Relaxed surfaces of Ca3Zn2S5 (Pnma)

Miller indices refer to the conventional cell with roughly a = 64.8 Å, b = 3.9 Å, c = 6.9 Å. A slab's termination, or an adsorbate's site, needn't be the most stable one. Unless it was free, the lattice is the bulk crystal's, which may come from another functional.

A (100) slab (24 Ca, 40 S and 16 Zn atoms), relaxed in r2SCAN with the first 66 atoms held:
80
Lattice="3.9368 0 0 0 6.8883 0 0 0 77.7092" pbc="T T F"
Zn 2.953 4.811 11.922
Zn 2.953 0.598 13.513
S 0.984 1.649 14.336
S 2.953 5.213 14.261
Ca 2.953 2.894 15.933
Ca 0.984 6.262 15.957
S 2.953 0.561 17.607
S 0.984 3.997 17.614
Ca 0.984 1.703 19.268
Ca 2.953 5.16 19.279
S 2.953 2.862 20.935
S 0.984 6.306 20.94
Ca 2.953 0.572 22.603
Ca 0.984 4.012 22.6
S 0.984 1.722 24.266
S 2.953 5.166 24.264
Ca 2.953 2.876 25.93
Ca 0.984 6.317 25.928
S 2.953 0.583 27.59
S 0.984 4.027 27.595
Ca 0.984 1.728 29.251
Ca 2.953 5.185 29.262
S 2.953 2.892 30.916
S 0.984 6.327 30.924
Ca 2.953 0.627 32.573
Ca 0.984 3.995 32.598
S 2.953 5.239 34.194
S 0.984 1.675 34.27
Zn 0.984 6.29 35.018
Zn 0.984 2.077 36.608
S 0.984 6.574 37.286
S 2.953 3.076 37.425
Zn 2.953 5.459 37.934
Zn 2.953 2.76 39.776
S 2.953 5.159 40.27
S 0.984 1.715 40.526
Zn 0.984 6.204 41.02
Zn 0.984 2.015 42.862
S 0.984 6.521 43.371
S 2.953 3.13 43.51
Zn 2.953 5.522 44.188
Zn 2.953 2.846 45.778
S 2.953 5.119 46.526
S 0.984 1.795 46.602
Ca 2.953 0.55 48.198
Ca 0.984 4.071 48.223
S 2.953 2.883 49.872
S 0.984 6.336 49.88
Ca 0.984 1.741 51.534
Ca 2.953 5.173 51.545
S 2.953 0.583 53.201
S 0.984 4.027 53.206
Ca 2.953 2.873 54.868
Ca 0.984 6.321 54.866
S 0.984 1.722 56.532
S 2.953 5.167 56.53
Ca 2.953 0.568 58.196
Ca 0.984 4.016 58.193
S 2.953 2.861 59.856
S 0.984 6.306 59.861
Ca 0.984 1.716 61.517
Ca 2.953 5.147 61.528
S 2.953 0.552 63.182
S 0.984 4.005 63.189
Ca 2.953 2.818 64.839
Ca 0.984 6.338 64.864
S 2.953 5.019 7.841
Zn 2.953 0.348 8.194
S 0.984 1.609 8.267
Zn 0.984 4.143 8.676
Zn 0.984 1.517 10.634
S 0.984 3.854 11.084
S 2.953 0.341 11.242
S 0.984 1.759 66.512
S 2.953 5.092 66.484
Zn 0.984 3.96 67.277
Zn 0.984 1.373 68.909
Zn 2.953 5.224 69.461
S 0.984 3.944 69.566
S 2.953 0.558 69.776

A (301) slab (48 Ca, 80 S and 32 Zn atoms), relaxed in r2SCAN with the first 104 atoms held:
160
Lattice="3.9368 0 0 0 67.7593 0 0 0 32.5336" pbc="T T F"
Ca 2.953 4.56 11.935
Zn 2.953 56.228 11.956
Zn 0.984 23.809 12.169
Zn 0.984 53.061 12.188
S 2.953 63.694 12.261
S 0.984 6.495 12.528
S 0.984 50.726 12.604
Ca 0.984 28.213 12.772
Ca 2.953 31.753 12.889
Ca 0.984 35.273 12.949
Ca 0.984 65.635 12.861
S 0.984 19.967 13.019
Ca 2.953 38.789 13.024
S 2.953 54.095 12.954
Ca 2.953 8.427 13.112
Ca 0.984 42.309 13.085
Ca 2.953 45.849 13.201
S 2.953 23.336 13.37
S 2.953 67.566 13.446
S 0.984 10.367 13.712
Zn 2.953 21 13.785
Zn 2.953 50.253 13.804
Ca 0.984 1.742 14.038
Zn 0.984 17.833 14.017
S 2.953 57.44 14.07
Ca 2.953 12.305 14.25
S 2.953 27.072 14.444
S 0.984 60.872 14.442
S 0.984 30.519 14.483
S 2.953 3.677 14.627
S 2.953 34.042 14.556
S 0.984 37.555 14.627
S 2.953 41.075 14.696
S 0.984 44.584 14.764
Zn 0.984 58.522 14.773
S 0.984 14.205 14.948
S 2.953 48.148 14.9
Ca 2.953 62.807 14.924
Zn 2.953 55.297 15.089
Ca 0.984 5.614 15.218
S 2.953 17.556 15.277
S 0.984 64.74 15.552
Zn 2.953 15.31 15.698
Zn 0.984 26.608 15.697
S 2.953 7.551 15.806
Zn 2.953 23.578 15.794
S 2.953 51.628 15.875
Ca 2.953 29.31 16.117
Ca 2.953 66.671 16.132
S 2.953 21.261 16.221
Ca 0.984 32.81 16.153
Ca 2.953 36.322 16.234
Ca 0.984 39.84 16.3
S 0.984 54.901 16.313
Ca 0.984 9.491 16.401
Ca 2.953 43.353 16.38
Ca 0.984 46.853 16.416
S 0.984 0.852 16.728
S 0.984 24.535 16.658
Zn 0.984 52.585 16.739
Zn 2.953 49.554 16.837
Zn 0.984 60.852 16.835
S 2.953 11.422 16.982
Ca 2.953 2.789 17.315
S 0.984 58.606 17.257
Zn 0.984 20.865 17.445
Ca 0.984 13.355 17.61
S 0.984 28.014 17.633
S 2.953 61.958 17.585
Zn 2.953 17.641 17.761
S 2.953 31.579 17.769
S 0.984 35.087 17.837
S 0.984 4.726 17.907
S 2.953 38.607 17.906
S 0.984 42.12 17.978
S 2.953 15.291 18.091
S 2.953 45.644 18.051
S 0.984 49.09 18.089
Ca 0.984 63.857 18.284
Ca 2.953 6.661 18.495
S 0.984 18.723 18.463
Zn 2.953 58.329 18.516
Zn 0.984 25.909 18.73
Zn 0.984 55.162 18.748
S 2.953 65.795 18.821
S 0.984 8.596 19.088
S 0.984 52.827 19.164
Ca 0.984 30.313 19.332
Ca 2.953 33.853 19.449
Ca 0.984 67.736 19.421
Ca 0.984 37.374 19.51
S 2.953 56.195 19.515
S 0.984 22.068 19.579
Ca 2.953 40.889 19.584
Ca 0.984 44.41 19.645
Ca 2.953 10.528 19.672
Ca 2.953 47.95 19.761
S 2.953 25.437 19.93
S 2.953 1.908 20.006
S 0.984 12.468 20.273
Zn 2.953 23.101 20.345
Zn 2.953 52.354 20.364
Ca 0.984 3.843 20.598
Zn 0.984 19.934 20.578
S 2.953 55.515 7.623
S 0.984 58.91 7.902
Zn 0.984 56.573 8.186
S 2.953 38.843 8.329
S 2.953 45.891 8.398
Ca 2.953 60.739 8.355
S 0.984 62.727 8.909
Zn 2.953 53.82 9.055
S 2.953 49.639 9.411
Ca 2.953 64.568 9.586
Ca 0.984 37.62 9.665
S 0.984 52.897 9.829
Ca 2.953 40.903 9.886
Ca 0.984 44.847 9.872
Zn 2.953 47.468 10.054
S 0.984 66.538 10.136
Zn 0.984 50.45 10.198
Zn 0.984 58.797 10.222
Ca 2.953 0.663 10.785
S 0.984 56.588 10.804
S 2.953 59.926 11.032
S 0.984 2.649 11.291
S 2.953 36.282 11.368
S 2.953 43.335 11.355
S 2.953 29.558 11.463
S 0.984 39.945 11.484
S 0.984 46.961 11.556
Ca 0.984 61.782 11.612
Ca 2.953 14.38 20.922
S 2.953 29.201 20.978
S 2.953 36.217 21.049
S 0.984 46.604 21.071
S 2.953 5.754 21.242
S 0.984 32.828 21.179
S 0.984 39.881 21.166
S 0.984 16.236 21.502
Ca 0.984 7.74 21.749
S 2.953 19.575 21.729
Zn 2.953 17.365 22.312
Zn 2.953 25.713 22.336
S 2.953 9.624 22.398
Zn 0.984 28.695 22.48
Ca 0.984 35.259 22.648
S 2.953 23.266 22.705
Ca 2.953 31.316 22.662
Ca 0.984 11.595 22.947
Ca 2.953 38.542 22.869
S 0.984 26.524 23.122
Zn 0.984 22.342 23.479
S 2.953 13.435 23.624
S 0.984 30.271 24.136
Ca 0.984 15.424 24.179
S 0.984 37.32 24.205
Zn 2.953 19.589 24.348
S 2.953 17.253 24.632
S 0.984 20.647 24.91

A (001) slab (48 Ca, 80 S and 32 Zn atoms), relaxed in r2SCAN:
160
Lattice="3.9368 0 0 0 64.5312 0 0 0 28.1682" pbc="T T F"
S 0.984 38.441 7.543
S 0.984 51.402 7.508
S 0.984 58.459 7.465
S 0.984 45.346 7.553
S 0.984 28.661 7.794
S 0.984 3.668 7.858
Ca 0.984 33.748 7.939
Ca 0.984 63.174 7.933
Ca 0.984 23.847 8.081
Zn 0.984 53.53 8.114
Ca 0.984 8.66 8.285
Zn 2.953 44.47 8.389
Zn 0.984 47.336 8.49
Zn 2.953 50.801 8.537
S 2.953 54.674 8.502
Ca 2.953 59.591 8.725
S 2.953 0.089 8.779
S 2.953 32.268 8.752
Ca 2.953 37.314 8.822
S 2.953 42.215 8.831
S 2.953 22.228 8.913
Ca 2.953 4.9 9.019
S 2.953 10.125 9.035
Ca 2.953 27.44 8.954
S 2.953 48.441 8.979
S 2.953 16.068 9.208
Ca 0.984 56.521 9.322
Ca 0.984 40.443 9.459
Ca 0.984 30.437 9.824
Ca 0.984 1.908 9.879
S 0.984 35.439 9.935
S 0.984 61.421 9.886
Zn 2.953 18.111 10.034
S 0.984 6.819 10.127
S 0.984 25.497 10.054
Zn 2.953 12.073 10.175
Zn 0.984 21.432 10.186
Zn 0.984 15.457 10.278
S 0.984 19.187 10.511
S 0.984 13.084 10.653
S 2.953 51.367 10.936
Zn 2.953 42.891 11.018
S 2.953 45.208 10.958
S 2.953 57.957 10.957
S 2.953 38.847 11.091
Ca 2.953 33.845 11.195
Ca 2.953 63 11.18
S 2.953 3.388 11.342
S 2.953 28.937 11.274
Zn 2.953 49.041 11.277
Ca 2.953 23.993 11.426
Ca 2.953 8.317 11.507
Zn 0.984 52.252 11.766
Zn 0.984 45.851 11.934
S 0.984 42.074 12.141
Ca 0.984 59.574 12.136
Ca 0.984 37.245 12.202
S 0.984 54.559 12.162
S 0.984 0.09 12.318
S 0.984 22.266 12.329
S 0.984 32.203 12.305
S 0.984 48.228 12.253
Ca 0.984 4.984 12.543
Ca 0.984 27.342 12.466
S 0.984 16.032 12.603
S 0.984 9.926 12.662
Zn 0.984 13.736 13.047
Zn 0.984 19.996 12.977
Ca 2.953 56.241 13.112
Ca 2.953 40.53 13.262
S 2.953 35.569 13.424
S 2.953 61.223 13.362
Ca 2.953 30.619 13.536
Ca 2.953 1.666 13.562
Zn 2.953 16.78 13.634
S 2.953 25.645 13.579
S 2.953 6.642 13.711
Zn 2.953 10.713 13.805
S 2.953 19.152 13.806
S 2.953 13.006 13.988
S 0.984 51.525 14.18
S 0.984 45.379 14.362
Zn 0.984 53.818 14.363
Zn 0.984 47.751 14.534
S 0.984 57.889 14.457
Ca 0.984 33.912 14.632
S 0.984 38.886 14.589
Ca 0.984 62.865 14.606
S 0.984 28.963 14.744
S 0.984 3.309 14.806
Ca 0.984 24.001 14.906
Ca 0.984 8.291 15.056
Zn 2.953 50.795 15.121
Zn 2.953 44.536 15.191
S 2.953 54.605 15.506
S 2.953 48.499 15.565
Ca 2.953 59.547 15.625
Ca 2.953 37.189 15.702
S 2.953 42.265 15.84
S 2.953 16.304 15.915
S 2.953 32.328 15.863
S 2.953 64.441 15.851
Ca 2.953 4.957 16.032
S 2.953 9.973 16.006
S 2.953 22.457 16.027
Ca 2.953 27.287 15.966
Zn 2.953 18.68 16.235
Zn 2.953 12.279 16.402
Ca 0.984 40.538 16.742
Ca 0.984 56.214 16.662
S 0.984 61.143 16.826
Zn 0.984 15.49 16.891
S 0.984 35.595 16.895
Ca 0.984 1.531 16.988
Ca 0.984 30.686 16.973
S 0.984 25.684 17.077
S 0.984 6.574 17.211
S 0.984 13.164 17.232
S 0.984 19.323 17.21
Zn 0.984 21.64 17.15
S 2.953 51.447 17.515
S 2.953 45.344 17.657
Zn 2.953 49.074 17.89
Zn 2.953 43.099 17.982
Zn 0.984 52.458 17.993
S 2.953 57.712 18.041
S 2.953 39.034 18.114
Zn 0.984 46.421 18.134
S 2.953 29.092 18.233
S 2.953 3.11 18.282
Ca 2.953 34.094 18.344
Ca 2.953 62.624 18.29
Ca 2.953 24.089 18.709
Ca 2.953 8.011 18.846
S 0.984 48.464 18.96
S 0.984 54.406 19.133
Ca 0.984 59.631 19.149
S 0.984 16.091 19.19
Ca 0.984 37.091 19.214
S 0.984 22.317 19.337
Ca 0.984 27.217 19.346
S 0.984 42.303 19.255
Ca 0.984 4.94 19.443
S 0.984 32.263 19.416
S 0.984 64.442 19.389
Zn 0.984 13.73 19.631
S 0.984 9.857 19.666
Zn 2.953 17.195 19.678
Zn 0.984 20.061 19.779
Ca 2.953 55.871 19.884
Zn 2.953 11.001 20.054
Ca 2.953 40.684 20.087
Ca 2.953 1.357 20.235
Ca 2.953 30.783 20.229
S 2.953 60.863 20.31
S 2.953 35.87 20.374
S 2.953 19.185 20.615
S 2.953 26.09 20.625
S 2.953 6.072 20.704
S 2.953 13.129 20.661

A (101) slab (48 Ca, 80 S and 32 Zn atoms), relaxed in r2SCAN:
160
Lattice="3.9368 0 0 0 64.8978 0 0 0 28.76" pbc="T T F"
S 0.984 24.771 6.698
S 2.953 17.419 7.478
S 0.984 4.422 7.698
S 2.953 11.327 7.841
Zn 0.984 22.932 7.826
Ca 2.953 57.771 7.922
Zn 2.953 19.555 7.976
S 0.984 41.59 7.96
Ca 2.953 35.272 8.122
S 0.984 20.721 8.318
S 2.953 30.557 8.26
Ca 0.984 64.694 8.407
Ca 2.953 6.092 8.471
Zn 0.984 16.779 8.531
Ca 2.953 25.28 8.552
Zn 2.953 13.307 8.674
S 0.984 59.376 8.755
Ca 0.984 39.249 9.017
S 0.984 14.495 9.142
S 2.953 1.192 9.234
S 0.984 34.033 9.163
Ca 0.984 29.163 9.28
S 0.984 7.889 9.518
Ca 2.953 42.301 9.644
S 0.984 52.838 9.603
S 2.953 37.402 9.743
Ca 2.953 61.066 9.896
Ca 0.984 3.207 10.01
Ca 2.953 9.734 10.026
Zn 0.984 54.964 10.028
S 0.984 23.774 10.062
S 2.953 56.246 10.152
Ca 2.953 32.206 10.275
S 0.984 46.883 10.415
S 2.953 27.3 10.528
S 0.984 62.914 10.477
Zn 0.984 21.592 10.736
Zn 2.953 52.388 10.78
S 0.984 17.564 10.852
Zn 0.984 48.989 11.061
S 2.953 4.795 11.191
S 0.984 40.609 11.281
Zn 0.984 15.269 11.368
Ca 0.984 35.783 11.398
S 2.953 50.128 11.421
S 0.984 11.462 11.502
Zn 2.953 46.246 11.467
Ca 0.984 57.968 11.525
Zn 2.953 18.399 11.718
S 2.953 20.768 11.659
S 0.984 30.804 11.705
Ca 2.953 64.798 11.732
Ca 0.984 6.638 11.94
Ca 0.984 25.82 11.925
S 2.953 43.962 12.036
S 2.953 59.765 12.255
Zn 2.953 12.387 12.362
S 2.953 14.686 12.508
Ca 2.953 39.152 12.513
S 0.984 1.607 12.64
S 2.953 34.226 12.579
Ca 2.953 29.171 12.79
S 2.953 53.336 13.002
S 2.953 8.352 13.062
Ca 0.984 42.446 13.287
Ca 0.984 61.585 13.344
S 2.953 24.3 13.381
Ca 2.953 3.413 13.577
S 0.984 37.497 13.606
Zn 2.953 51.059 13.663
Ca 0.984 32.612 13.843
S 2.953 47.193 13.767
Ca 0.984 10.114 13.877
Zn 0.984 54.261 13.906
S 0.984 56.634 13.908
Zn 2.953 20.586 14.033
S 2.953 18.198 14.097
S 0.984 27.647 14.091
S 2.953 63.352 14.109
Zn 2.953 44.948 14.257
Zn 0.984 23.606 14.503
S 0.984 5.202 14.651
S 2.953 40.906 14.669
Zn 0.984 47.967 14.727
S 0.984 50.355 14.663
S 2.953 11.92 14.852
Zn 2.953 14.292 14.854
Ca 2.953 35.941 14.917
Ca 2.953 58.439 14.883
S 0.984 21.361 14.993
Zn 0.984 17.495 15.097
Ca 0.984 0.243 15.183
S 2.953 31.056 15.153
Ca 2.953 6.969 15.416
S 0.984 44.253 15.379
Ca 2.953 26.108 15.473
S 0.984 60.202 15.698
S 0.984 15.217 15.758
Ca 0.984 39.383 15.969
S 2.953 2.049 16.12
Ca 0.984 29.401 16.247
S 0.984 34.327 16.181
S 0.984 53.867 16.252
Zn 0.984 56.166 16.398
S 0.984 8.788 16.505
S 0.984 24.591 16.724
Ca 2.953 42.733 16.835
Ca 2.953 61.916 16.82
Ca 0.984 3.755 17.028
Zn 0.984 50.155 17.042
S 2.953 37.75 17.055
S 0.984 47.786 17.101
Ca 2.953 10.585 17.235
S 0.984 18.425 17.339
Zn 0.984 22.307 17.293
S 2.953 57.091 17.258
Ca 2.953 32.771 17.362
Zn 2.953 53.284 17.392
S 2.953 27.945 17.479
S 0.984 63.759 17.569
Zn 2.953 19.564 17.699
S 2.953 50.989 17.908
Zn 0.984 16.166 17.98
Zn 2.953 46.961 18.024
S 0.984 41.253 18.232
S 2.953 5.639 18.282
S 2.953 21.671 18.345
Ca 0.984 36.348 18.485
S 0.984 12.307 18.608
Zn 2.953 13.589 18.732
S 2.953 44.78 18.698
Ca 0.984 58.82 18.734
Ca 2.953 0.449 18.75
Ca 0.984 7.488 18.864
S 0.984 31.152 19.017
Ca 0.984 26.253 19.116
S 2.953 15.715 19.157
S 2.953 60.665 19.242
S 0.984 2.463 19.526
Ca 2.953 39.391 19.48
S 2.953 34.521 19.597
S 2.953 54.058 19.618
Ca 2.953 29.304 19.743
S 2.953 9.177 20.005
Zn 0.984 55.246 20.086
Ca 0.984 43.274 20.208
Zn 2.953 51.774 20.229
Ca 0.984 62.462 20.289
Ca 2.953 3.859 20.353
S 2.953 47.833 20.442
S 0.984 37.996 20.5
Ca 0.984 33.281 20.638
Ca 0.984 10.782 20.837
S 2.953 26.963 20.8
Zn 0.984 48.998 20.784
Zn 2.953 45.621 20.934
S 0.984 57.227 20.919
S 2.953 64.131 21.062
S 0.984 51.135 21.282
S 2.953 43.782 22.062
